Relaxed structures from a DFT study of these cases:
- a single Ru adatom on bare α-Al2O3(0001)
- a 2-atom Ru cluster on bare α-Al2O3(0001)
- a 3-atom Ru cluster on bare α-Al2O3(0001)
- a 4-atom Ru cluster on bare α-Al2O3(0001)
- a 5-atom Ru cluster on bare α-Al2O3(0001)
- a 6-atom Ru cluster on bare α-Al2O3(0001)

They can include metastable forms and reference structures, such as a clean host or a free molecule. Learned potentials proposed many of the starting structures, and made any amorphous part.

A slab (Al56O84Ru, net moment 4 μB), relaxed in r2SCAN+rVV10 with the first 35 atoms held:
141
Lattice="12.5758 0 0 -6.2879 10.891 0 0 0 25.3" pbc="T T F"
Al 0.001 0 2
Al 8.085 1.556 2
Al 3.594 3.112 2
Al -0.897 4.668 2
Al 7.187 6.224 2
Al 2.696 7.78 2
Al -1.796 9.336 2
O 11.002 0.59 2.137
O 1.299 1.069 2.137
O 3.871 1.453 2.137
O 6.511 2.146 2.137
O 9.383 2.625 2.137
O -0.621 3.009 2.137
O 2.019 3.702 2.137
O 4.892 4.181 2.137
O 7.464 4.565 2.137
O -2.472 5.258 2.137
O 0.401 5.737 2.137
O 2.972 6.121 2.137
O 5.612 6.814 2.137
O -4.091 7.293 2.137
O -1.519 7.677 2.137
O 1.121 8.369 2.137
O 3.994 8.848 2.137
O 6.565 9.233 2.137
O -3.37 9.925 2.137
O -0.498 10.404 2.137
O 2.074 10.789 2.137
Al 5.39 1.038 3.002
Al 0.899 2.593 3.002
Al 8.984 4.149 3.002
Al 4.492 5.705 3.002
Al 0.001 7.261 3.002
Al -4.49 8.817 3.002
Al 3.594 10.373 3.002
Al 2.693 0.518 3.285
Al 10.78 2.072 3.285
Al 6.288 3.63 3.283
Al 1.799 5.186 3.284
Al -2.695 6.744 3.28
Al 5.392 8.3 3.284
Al 0.9 9.855 3.282
O 4.28 0.069 4.273
O 6.791 0.562 4.28
O 9.591 0.937 4.283
O -0.214 1.62 4.287
O 2.299 2.118 4.286
O 5.102 2.491 4.283
O 7.87 3.173 4.286
O 10.385 3.671 4.286
O 0.614 4.047 4.286
O 3.38 4.729 4.284
O 5.897 5.224 4.285
O 8.696 5.593 4.279
O -1.111 6.28 4.284
O 1.402 6.783 4.286
O 4.204 7.155 4.282
O 6.968 7.844 4.274
O -3.089 8.339 4.273
O -0.284 8.713 4.274
O 2.479 9.398 4.282
O 4.989 9.9 4.277
O -4.779 10.272 4.28
Al 8.081 1.552 5.179
Al 3.594 3.11 5.182
Al -0.891 4.661 5.176
Al 7.186 6.231 5.166
Al 2.701 7.782 5.178
Al -1.8 9.343 5.153
Al 6.284 10.887 5.184
Al 5.386 1.042 5.587
Al 0.902 2.584 5.591
Al 8.978 4.14 5.573
Al 4.492 5.704 5.587
Al 0.012 7.264 5.575
Al -4.499 8.831 5.608
Al 3.596 10.375 5.586
O 8.297 7.175 6.431
O -1.503 7.883 6.445
O -3.177 9.822 6.449
O 8.371 0.106 6.479
O 11.171 0.48 6.482
O 1.117 0.97 6.492
O 3.879 1.658 6.486
O 6.684 2.035 6.479
O 9.199 2.538 6.489
O -0.609 3.223 6.483
O 2.189 3.59 6.487
O 4.709 4.087 6.483
O 7.499 4.769 6.512
O -2.305 5.145 6.483
O 0.201 5.655 6.504
O 2.98 6.326 6.48
O 5.789 6.699 6.47
O 1.294 8.257 6.479
O 3.808 8.754 6.479
O 6.557 9.454 6.454
O -0.677 10.309 6.468
Al -2.704 6.762 7.344
Al 2.683 0.489 7.499
Al 10.787 2.063 7.48
Al 6.284 3.633 7.485
Al 1.802 5.186 7.485
Al 5.407 8.311 7.477
Al 0.897 9.853 7.472
Al -1.803 9.352 7.717
Al 8.079 1.552 7.761
Al 3.59 3.102 7.763
Al -0.9 4.672 7.769
Al 7.178 6.262 7.752
Al 2.703 7.78 7.758
Al -6.265 10.865 7.776
O -2.967 8.223 8.504
O 6.956 0.443 8.622
O 9.6 1.142 8.626
O -0.395 1.516 8.626
O 2.469 1.995 8.633
O 5.111 2.695 8.631
O 7.673 3.074 8.631
O -2.021 3.567 8.623
O 0.616 4.256 8.637
O 3.199 4.635 8.627
O 6.078 5.129 8.625
O 8.723 5.835 8.647
O 1.577 6.672 8.629
O 4.221 7.362 8.621
O 6.806 7.788 8.578
O -0.299 8.914 8.607
O 2.289 9.303 8.623
O 5.161 9.784 8.632
O -4.757 10.418 8.636
O -2.194 10.847 8.628
Al 8.971 4.142 8.697
O -1.337 6.225 8.652
Al 5.384 1.035 8.782
Al 0.897 2.592 8.777
Al 4.498 5.705 8.78
Al 0.008 7.266 8.779
Al 3.588 10.374 8.772
Al -4.507 8.799 9.186
Ru -3.003 7.158 10.434

A slab (Al56O84Ru, net moment 4 μB), relaxed in r2SCAN+rVV10 with the first 35 atoms held:
141
Lattice="12.5758 0 0 -6.2879 10.891 0 0 0 25.3" pbc="T T F"
Al 0.001 0 2
Al 8.085 1.556 2
Al 3.594 3.112 2
Al -0.897 4.668 2
Al 7.187 6.224 2
Al 2.696 7.78 2
Al -1.796 9.336 2
O 11.002 0.59 2.137
O 1.299 1.069 2.137
O 3.871 1.453 2.137
O 6.511 2.146 2.137
O 9.383 2.625 2.137
O -0.621 3.009 2.137
O 2.019 3.702 2.137
O 4.892 4.181 2.137
O 7.464 4.565 2.137
O -2.472 5.258 2.137
O 0.401 5.737 2.137
O 2.972 6.121 2.137
O 5.612 6.814 2.137
O -4.091 7.293 2.137
O -1.519 7.677 2.137
O 1.121 8.369 2.137
O 3.994 8.848 2.137
O 6.565 9.233 2.137
O -3.37 9.925 2.137
O -0.498 10.404 2.137
O 2.074 10.789 2.137
Al 5.39 1.038 3.002
Al 0.899 2.593 3.002
Al 8.984 4.149 3.002
Al 4.492 5.705 3.002
Al 0.001 7.261 3.002
Al -4.49 8.817 3.002
Al 3.594 10.373 3.002
Al 2.693 0.518 3.284
Al 10.781 2.072 3.285
Al 6.288 3.63 3.283
Al 1.799 5.186 3.284
Al -2.694 6.744 3.279
Al 5.392 8.3 3.284
Al 0.9 9.855 3.281
O 4.28 0.068 4.273
O 6.791 0.562 4.28
O 9.591 0.937 4.283
O -0.214 1.619 4.287
O 2.3 2.117 4.286
O 5.102 2.491 4.283
O 7.87 3.173 4.286
O 10.385 3.671 4.285
O 0.615 4.046 4.285
O 3.38 4.729 4.285
O 5.897 5.225 4.286
O 8.695 5.593 4.279
O -1.111 6.28 4.282
O 1.403 6.782 4.286
O 4.203 7.155 4.283
O 6.968 7.844 4.275
O -3.09 8.339 4.271
O -0.284 8.714 4.272
O 2.48 9.399 4.281
O 4.989 9.9 4.277
O -4.78 10.272 4.28
Al -1.8 9.34 5.149
Al 8.082 1.552 5.179
Al 3.594 3.11 5.181
Al -0.889 4.661 5.174
Al 7.186 6.231 5.166
Al 2.7 7.785 5.177
Al 6.283 10.888 5.184
Al 5.387 1.041 5.586
Al 0.902 2.584 5.592
Al 8.978 4.139 5.572
Al 4.49 5.705 5.589
Al 0.014 7.263 5.581
Al -4.499 8.832 5.607
Al 3.597 10.374 5.587
O 8.296 7.175 6.43
O -1.506 7.886 6.438
O -3.177 9.823 6.447
O 8.372 0.106 6.479
O 11.172 0.479 6.482
O 1.117 0.969 6.492
O 3.88 1.658 6.486
O 6.684 2.035 6.479
O 9.199 2.538 6.489
O -0.609 3.22 6.483
O 2.188 3.589 6.488
O 4.708 4.088 6.484
O 7.5 4.769 6.513
O -2.305 5.146 6.48
O 0.201 5.649 6.499
O 2.978 6.326 6.484
O 5.789 6.699 6.474
O 1.299 8.259 6.475
O 3.809 8.755 6.48
O 6.558 9.452 6.457
O -0.676 10.309 6.468
Al -2.702 6.763 7.334
Al 2.685 0.489 7.497
Al 10.788 2.063 7.479
Al 6.284 3.632 7.485
Al 1.797 5.188 7.486
Al 5.406 8.31 7.479
Al 0.898 9.851 7.47
Al -1.799 9.351 7.711
Al 8.079 1.551 7.761
Al 3.588 3.103 7.764
Al -0.899 4.673 7.766
Al 7.179 6.26 7.755
Al 2.697 7.779 7.759
Al -6.264 10.864 7.777
O -2.965 8.223 8.498
O 6.957 0.442 8.621
O 9.601 1.142 8.625
O -0.394 1.516 8.625
O 2.47 1.994 8.633
O 5.11 2.695 8.631
O 7.673 3.074 8.63
O -2.02 3.568 8.621
O 0.614 4.256 8.638
O 3.196 4.636 8.628
O 6.078 5.128 8.626
O 8.727 5.834 8.646
O -1.336 6.226 8.648
O 1.565 6.676 8.632
O 4.218 7.362 8.622
O 6.809 7.785 8.585
O -0.298 8.912 8.605
O 2.289 9.303 8.624
O 5.162 9.783 8.633
O -4.755 10.419 8.637
O -2.193 10.845 8.625
Al 8.972 4.142 8.695
Al 5.384 1.034 8.78
Al 0.897 2.592 8.775
Al 4.497 5.705 8.777
Al 0.001 7.271 8.846
Al 3.589 10.373 8.769
Al -4.501 8.799 9.177
Ru -2.947 7.153 10.416

A slab (Al56O84Ru, net moment 2 μB), relaxed in PBEsol with the first 35 atoms held:
141
Lattice="12.5758 0 0 -6.2879 10.891 0 0 0 25.3" pbc="T T F"
Al 0.001 0 2
Al 8.085 1.556 2
Al 3.594 3.112 2
Al -0.897 4.668 2
Al 7.187 6.224 2
Al 2.696 7.78 2
Al -1.796 9.336 2
O 11.002 0.59 2.137
O 1.299 1.069 2.137
O 3.871 1.453 2.137
O 6.511 2.146 2.137
O 9.383 2.625 2.137
O -0.621 3.009 2.137
O 2.019 3.702 2.137
O 4.892 4.181 2.137
O 7.464 4.565 2.137
O -2.472 5.258 2.137
O 0.401 5.737 2.137
O 2.972 6.121 2.137
O 5.612 6.814 2.137
O -4.091 7.293 2.137
O -1.519 7.677 2.137
O 1.121 8.369 2.137
O 3.994 8.848 2.137
O 6.565 9.233 2.137
O -3.37 9.925 2.137
O -0.498 10.404 2.137
O 2.074 10.789 2.137
Al 5.39 1.038 3.002
Al 0.899 2.593 3.002
Al 8.984 4.149 3.002
Al 4.492 5.705 3.002
Al 0.001 7.261 3.002
Al -4.49 8.817 3.002
Al 3.594 10.373 3.002
Al 2.693 0.519 3.296
Al 10.781 2.071 3.296
Al 6.287 3.63 3.295
Al 1.798 5.188 3.298
Al -2.693 6.743 3.288
Al 5.391 8.301 3.299
Al 0.901 9.854 3.292
O 4.277 0.072 4.28
O 6.792 0.564 4.288
O 9.596 0.939 4.293
O -0.212 1.615 4.3
O 2.301 2.114 4.3
O 5.102 2.496 4.296
O 7.867 3.174 4.295
O 10.386 3.664 4.289
O 0.62 4.039 4.289
O 3.376 4.732 4.301
O 5.893 5.223 4.301
O 8.694 5.593 4.285
O -1.112 6.278 4.283
O 1.406 6.78 4.296
O 4.203 7.156 4.304
O 6.962 7.846 4.286
O -3.096 8.339 4.273
O -0.277 8.716 4.273
O 2.483 9.405 4.288
O 4.991 9.897 4.288
O -4.779 10.273 4.295
Al -1.795 9.337 5.145
Al 8.084 1.549 5.193
Al 3.592 3.113 5.203
Al -0.884 4.66 5.173
Al 7.183 6.231 5.18
Al 2.695 7.794 5.205
Al 6.281 10.884 5.205
Al 5.388 1.047 5.595
Al 0.906 2.579 5.604
Al 8.975 4.133 5.574
Al 4.48 5.714 5.607
Al 0.023 7.26 5.61
Al -4.499 8.836 5.619
Al 3.6 10.371 5.598
O 8.292 7.179 6.441
O -1.511 7.895 6.416
O 8.378 0.108 6.498
O 11.171 0.471 6.51
O 1.124 0.965 6.526
O 3.886 1.66 6.512
O 6.681 2.04 6.501
O 9.2 2.543 6.509
O -0.602 3.206 6.505
O 2.178 3.586 6.524
O 4.704 4.101 6.515
O 7.507 4.771 6.537
O -2.306 5.131 6.473
O 0.198 5.628 6.494
O 2.969 6.327 6.532
O 5.784 6.701 6.513
O 1.314 8.268 6.474
O 3.81 8.765 6.517
O 6.562 9.448 6.486
O -3.174 9.818 6.47
O -0.668 10.318 6.471
Al -2.691 6.753 7.294
Al 2.695 0.482 7.532
Al 10.793 2.058 7.509
Al 6.283 3.637 7.518
Al 1.765 5.212 7.542
Al 5.401 8.309 7.526
Al 0.906 9.847 7.49
Al -1.765 9.356 7.708
Al 8.082 1.557 7.791
Al 3.578 3.113 7.799
Al -0.892 4.67 7.769
Al 7.19 6.267 7.789
Al 2.654 7.776 7.815
Al -6.247 10.849 7.819
O -2.922 8.203 8.5
O 6.967 0.443 8.65
O -2.008 3.567 8.645
Al 8.978 4.151 8.649
O -1.344 6.232 8.601
O -0.276 8.926 8.591
Al 5.386 1.041 8.746
O 9.607 1.155 8.658
O -0.396 1.501 8.665
O 2.481 1.981 8.675
Al 0.899 2.591 8.724
O 5.107 2.713 8.67
O 7.67 3.079 8.667
O 0.603 4.265 8.681
O 3.169 4.644 8.674
O 6.089 5.13 8.663
Al 4.492 5.707 8.732
O 8.753 5.854 8.66
O 1.478 6.704 8.687
O 4.203 7.375 8.668
O 6.824 7.782 8.651
O 2.279 9.312 8.667
O 5.181 9.772 8.684
O -4.731 10.397 8.682
Al 3.599 10.374 8.717
O -2.191 10.832 8.653
Al -0.082 7.317 9.134
Al -4.444 8.771 9.213
Ru -2.612 7.15 10.23

A slab (Al56O84Ru, net moment 2 μB), relaxed in rev-vdW-DF2 with the first 35 atoms held:
141
Lattice="12.5758 0 0 -6.2879 10.891 0 0 0 25.3" pbc="T T F"
Al 0.001 0 2
Al 8.085 1.556 2
Al 3.594 3.112 2
Al -0.897 4.668 2
Al 7.187 6.224 2
Al 2.696 7.78 2
Al -1.796 9.336 2
O 11.002 0.59 2.137
O 1.299 1.069 2.137
O 3.871 1.453 2.137
O 6.511 2.146 2.137
O 9.383 2.625 2.137
O -0.621 3.009 2.137
O 2.019 3.702 2.137
O 4.892 4.181 2.137
O 7.464 4.565 2.137
O -2.472 5.258 2.137
O 0.401 5.737 2.137
O 2.972 6.121 2.137
O 5.612 6.814 2.137
O -4.091 7.293 2.137
O -1.519 7.677 2.137
O 1.121 8.369 2.137
O 3.994 8.848 2.137
O 6.565 9.233 2.137
O -3.37 9.925 2.137
O -0.498 10.404 2.137
O 2.074 10.789 2.137
Al 5.39 1.038 3.002
Al 0.899 2.593 3.002
Al 8.984 4.149 3.002
Al 4.492 5.705 3.002
Al 0.001 7.261 3.002
Al -4.49 8.817 3.002
Al 3.594 10.373 3.002
Al 2.693 0.519 3.304
Al 10.781 2.072 3.304
Al 6.287 3.63 3.303
Al 1.798 5.188 3.306
Al -2.693 6.742 3.296
Al 5.39 8.3 3.306
Al 0.901 9.854 3.3
O 4.275 0.07 4.291
O 6.792 0.563 4.298
O 9.597 0.937 4.302
O -0.214 1.618 4.309
O 2.301 2.114 4.308
O 5.103 2.495 4.305
O 7.866 3.173 4.305
O 10.386 3.665 4.298
O 0.618 4.042 4.3
O 3.375 4.732 4.309
O 5.893 5.223 4.307
O 8.695 5.595 4.296
O -1.112 6.28 4.293
O 1.407 6.78 4.306
O 4.204 7.157 4.311
O 6.963 7.844 4.296
O -3.093 8.339 4.286
O -0.279 8.717 4.284
O 2.482 9.403 4.299
O 4.992 9.896 4.3
O -4.778 10.274 4.304
Al 8.086 1.549 5.202
Al 3.592 3.114 5.212
Al -0.888 4.661 5.185
Al 7.183 6.227 5.19
Al 2.697 7.792 5.214
Al -1.794 9.338 5.162
Al 6.283 10.887 5.214
Al 5.388 1.047 5.615
Al 0.905 2.583 5.625
Al 8.974 4.133 5.602
Al 4.481 5.712 5.626
Al 0.022 7.261 5.623
Al -4.5 8.834 5.632
Al 3.599 10.37 5.62
O -1.512 7.893 6.443
O 8.373 0.107 6.517
O 11.175 0.477 6.526
O 1.125 0.964 6.539
O 3.88 1.659 6.529
O 6.684 2.045 6.519
O 9.203 2.532 6.521
O -0.609 3.209 6.522
O 2.184 3.592 6.538
O 4.706 4.095 6.531
O 7.491 4.775 6.541
O -2.301 5.137 6.489
O 0.203 5.632 6.516
O 2.967 6.326 6.544
O 5.785 6.705 6.526
O 8.297 7.18 6.465
O 1.311 8.268 6.498
O 3.813 8.757 6.531
O 6.561 9.446 6.505
O -3.178 9.815 6.497
O -0.669 10.316 6.493
Al -2.69 6.749 7.326
Al 2.694 0.488 7.545
Al 10.79 2.061 7.52
Al 6.285 3.639 7.527
Al 5.4 8.307 7.538
Al 0.905 9.848 7.509
Al 1.772 5.208 7.553
Al -1.769 9.353 7.737
Al 8.083 1.559 7.805
Al 3.582 3.112 7.816
Al -0.894 4.671 7.789
Al 7.189 6.259 7.803
Al 2.663 7.775 7.831
Al -6.252 10.856 7.833
O -1.336 6.233 8.633
O -2.926 8.202 8.551
O -0.277 8.921 8.625
O 6.966 0.449 8.68
O 9.605 1.152 8.688
O -0.394 1.506 8.693
O 2.478 1.988 8.704
O 5.109 2.707 8.696
O 7.678 3.083 8.695
O -2.01 3.571 8.68
O 0.603 4.262 8.708
O 3.178 4.643 8.703
O 6.086 5.13 8.694
O 8.746 5.844 8.69
O 1.496 6.7 8.713
O 4.205 7.371 8.699
O 6.822 7.776 8.675
O 2.286 9.31 8.696
O 5.176 9.777 8.708
O -4.737 10.406 8.707
O -2.189 10.834 8.684
Al 5.387 1.038 8.843
Al 0.898 2.593 8.836
Al 8.982 4.151 8.826
Al 4.495 5.707 8.841
Al 3.597 10.376 8.829
Al -0.063 7.31 9.149
Al -4.457 8.778 9.233
Ru -2.625 7.149 10.315

A slab (Al56O84Ru2, net moment 2 μB), relaxed in r2SCAN+rVV10 with the first 35 atoms held:
142
Lattice="12.5758 0 0 -6.2879 10.891 0 0 0 25.3" pbc="T T F"
Al 0.001 0 2
Al 8.085 1.556 2
Al 3.594 3.112 2
Al -0.897 4.668 2
Al 7.187 6.224 2
Al 2.696 7.78 2
Al -1.796 9.336 2
O 11.002 0.59 2.137
O 1.299 1.069 2.137
O 3.871 1.453 2.137
O 6.511 2.146 2.137
O 9.383 2.625 2.137
O -0.621 3.009 2.137
O 2.019 3.702 2.137
O 4.892 4.181 2.137
O 7.464 4.565 2.137
O -2.472 5.258 2.137
O 0.401 5.737 2.137
O 2.972 6.121 2.137
O 5.612 6.814 2.137
O -4.091 7.293 2.137
O -1.519 7.677 2.137
O 1.121 8.369 2.137
O 3.994 8.848 2.137
O 6.565 9.233 2.137
O -3.37 9.925 2.137
O -0.498 10.404 2.137
O 2.074 10.789 2.137
Al 5.39 1.038 3.002
Al 0.899 2.593 3.002
Al 8.984 4.149 3.002
Al 4.492 5.705 3.002
Al 0.001 7.261 3.002
Al -4.49 8.817 3.002
Al 3.594 10.373 3.002
Al 2.699 0.52 3.286
Al 10.783 2.08 3.276
Al 6.287 3.636 3.287
Al 1.798 5.185 3.284
Al -2.696 6.742 3.286
Al 5.393 8.291 3.283
Al 0.894 9.853 3.285
O 4.285 0.062 4.291
O 6.81 0.553 4.304
O 9.582 0.923 4.28
O -0.218 1.604 4.278
O 2.306 2.114 4.285
O 5.107 2.485 4.293
O 7.861 3.183 4.272
O 10.38 3.672 4.266
O 0.617 4.044 4.267
O 3.382 4.735 4.281
O 5.886 5.237 4.276
O 8.694 5.606 4.283
O -1.113 6.291 4.275
O 1.399 6.784 4.279
O 4.197 7.172 4.294
O 6.973 7.841 4.281
O -3.085 8.341 4.287
O -0.287 8.716 4.285
O 2.479 9.394 4.292
O 4.997 9.893 4.274
O -4.767 10.263 4.273
Al -0.898 4.671 5.147
Al 8.079 1.59 5.171
Al 3.599 3.121 5.191
Al 7.178 6.224 5.186
Al 2.674 7.763 5.194
Al -1.793 9.334 5.189
Al -6.259 10.875 5.16
Al 3.594 10.355 5.505
Al 5.388 1.037 5.603
Al 0.921 2.591 5.598
Al 8.97 4.179 5.612
Al 4.495 5.706 5.595
Al -0.009 7.261 5.593
Al -4.476 8.803 5.593
O 9.189 2.511 6.416
O -0.62 3.226 6.402
O 11.139 0.453 6.458
O 1.099 0.953 6.464
O 3.871 1.658 6.504
O 6.706 2.017 6.488
O 2.21 3.596 6.459
O 4.71 4.09 6.492
O 7.447 4.783 6.453
O -2.278 5.14 6.464
O 0.219 5.639 6.463
O 2.981 6.34 6.484
O 5.782 6.707 6.486
O 8.306 7.191 6.489
O -1.511 7.88 6.493
O 1.288 8.252 6.481
O 3.808 8.811 6.527
O 6.586 9.433 6.464
O -3.197 9.816 6.494
O -0.671 10.313 6.501
O 8.483 0.069 6.606
Al 10.782 2.101 7.254
Al 2.675 0.539 7.508
Al 6.309 3.643 7.502
Al 1.787 5.165 7.473
Al -2.707 6.704 7.506
Al 5.412 8.282 7.503
Al 0.885 9.838 7.534
Al -0.893 4.67 7.719
Al -6.268 10.875 7.742
Al 8.097 1.623 7.801
Al 3.56 3.105 7.783
Al 7.216 6.191 7.777
Al 2.675 7.759 7.797
Al -1.812 9.332 7.771
Al 3.565 10.351 8.226
O -0.41 1.564 8.509
O 10.506 3.522 8.52
O 6.982 0.474 8.64
O 9.693 1.165 8.622
O 5.105 2.696 8.631
O 7.733 3.141 8.611
O 0.608 4.225 8.57
O 3.182 4.639 8.635
O 6.068 5.115 8.644
O 8.723 5.749 8.617
O -1.299 6.163 8.633
O 1.552 6.651 8.633
O 4.215 7.353 8.624
O 6.798 7.732 8.634
O -2.918 8.215 8.643
O 2.284 9.293 8.628
O 5.153 9.802 8.57
O -4.777 10.47 8.645
O -2.202 10.869 8.64
O 2.387 2.03 8.65
O -0.298 8.913 8.653
Al 5.395 1.04 8.782
Al 4.491 5.697 8.769
Al -0.017 7.251 8.793
Al -4.49 8.808 8.788
Al 0.832 2.624 9.119
Al 8.965 4.173 9.314
Ru 10.835 2.305 10.121
Ru 9.919 3.624 11.601

A slab (Al56O84Ru2, net moment 2 μB), relaxed in r2SCAN+rVV10 with the first 35 atoms held:
142
Lattice="12.5758 0 0 -6.2879 10.891 0 0 0 25.3" pbc="T T F"
Al 0.001 0 2
Al 8.085 1.556 2
Al 3.594 3.112 2
Al -0.897 4.668 2
Al 7.187 6.224 2
Al 2.696 7.78 2
Al -1.796 9.336 2
O 11.002 0.59 2.137
O 1.299 1.069 2.137
O 3.871 1.453 2.137
O 6.511 2.146 2.137
O 9.383 2.625 2.137
O -0.621 3.009 2.137
O 2.019 3.702 2.137
O 4.892 4.181 2.137
O 7.464 4.565 2.137
O -2.472 5.258 2.137
O 0.401 5.737 2.137
O 2.972 6.121 2.137
O 5.612 6.814 2.137
O -4.091 7.293 2.137
O -1.519 7.677 2.137
O 1.121 8.369 2.137
O 3.994 8.848 2.137
O 6.565 9.233 2.137
O -3.37 9.925 2.137
O -0.498 10.404 2.137
O 2.074 10.789 2.137
Al 5.39 1.038 3.002
Al 0.899 2.593 3.002
Al 8.984 4.149 3.002
Al 4.492 5.705 3.002
Al 0.001 7.261 3.002
Al -4.49 8.817 3.002
Al 3.594 10.373 3.002
Al 2.697 0.517 3.286
Al 10.784 2.071 3.285
Al 6.283 3.631 3.275
Al 1.798 5.188 3.284
Al -2.688 6.748 3.283
Al 5.388 8.301 3.287
Al 0.895 9.85 3.286
O 4.273 0.059 4.284
O 6.788 0.548 4.271
O 9.591 0.955 4.306
O -0.217 1.616 4.285
O 2.296 2.114 4.274
O 5.106 2.486 4.266
O 7.886 3.168 4.28
O 10.389 3.673 4.292
O 0.613 4.042 4.279
O 3.377 4.736 4.266
O 5.907 5.233 4.277
O 8.698 5.604 4.273
O -1.121 6.272 4.294
O 1.396 6.785 4.281
O 4.204 7.163 4.285
O 6.971 7.855 4.273
O -3.089 8.342 4.281
O -0.29 8.702 4.276
O 2.483 9.405 4.293
O 4.991 9.904 4.291
O -4.781 10.271 4.287
Al 3.592 3.112 5.147
Al 0.002 0.003 5.19
Al 8.055 1.532 5.169
Al -0.872 4.658 5.196
Al 7.187 6.255 5.16
Al 2.684 7.781 5.192
Al -1.791 9.327 5.187
Al 9 4.16 5.504
Al 5.37 1.012 5.612
Al 0.905 2.585 5.593
Al 4.482 5.727 5.598
Al -0.001 7.263 5.595
Al -4.486 8.836 5.594
Al 3.596 10.372 5.604
O 6.707 2.034 6.416
O 4.704 4.074 6.4
O 8.376 0.134 6.489
O 11.168 0.487 6.503
O 1.118 0.973 6.493
O 3.875 1.681 6.464
O -0.6 3.213 6.484
O 2.195 3.594 6.462
O 7.513 4.754 6.454
O -2.343 5.116 6.526
O 0.207 5.636 6.486
O 2.969 6.341 6.46
O 5.813 6.699 6.465
O 8.301 7.21 6.465
O -1.512 7.877 6.485
O 1.291 8.259 6.493
O 3.816 8.748 6.505
O 6.574 9.438 6.495
O -3.193 9.821 6.49
O -0.679 10.282 6.455
O 9.177 2.653 6.616
Al 6.265 3.621 7.253
Al 2.734 0.527 7.507
Al 10.804 2.071 7.539
Al 1.823 5.189 7.474
Al -2.689 6.768 7.504
Al 5.384 8.269 7.51
Al 0.878 9.866 7.503
Al 3.589 3.115 7.718
Al 7.195 6.247 7.741
Al 8.022 1.534 7.804
Al -0.866 4.661 7.8
Al 2.721 7.755 7.786
Al -1.782 9.377 7.778
Al -6.275 10.877 7.772
Al 9.021 4.127 8.218
O 5.173 2.672 8.518
O 6.038 5.086 8.506
O 4.132 0.011 8.62
O 6.89 0.459 8.614
O 9.575 1.142 8.642
O 2.502 2.017 8.634
O 7.621 3.143 8.624
O -1.997 3.555 8.631
O 0.656 4.242 8.634
O 3.226 4.638 8.57
O 8.702 5.779 8.565
O -1.285 6.198 8.624
O 1.581 6.66 8.635
O 6.797 7.74 8.645
O -2.907 8.243 8.635
O -0.276 8.921 8.644
O 2.301 9.297 8.632
O 5.165 9.771 8.641
O -4.755 10.479 8.643
O -0.379 1.509 8.654
O 4.237 7.275 8.651
Al 0.919 2.583 8.794
Al 0.011 7.265 8.769
Al -4.483 8.821 8.789
Al 3.591 10.375 8.783
Al 4.501 5.631 9.121
Al 5.377 1.012 9.31
Ru 6.062 3.564 10.12
Ru 5.376 2.12 11.598
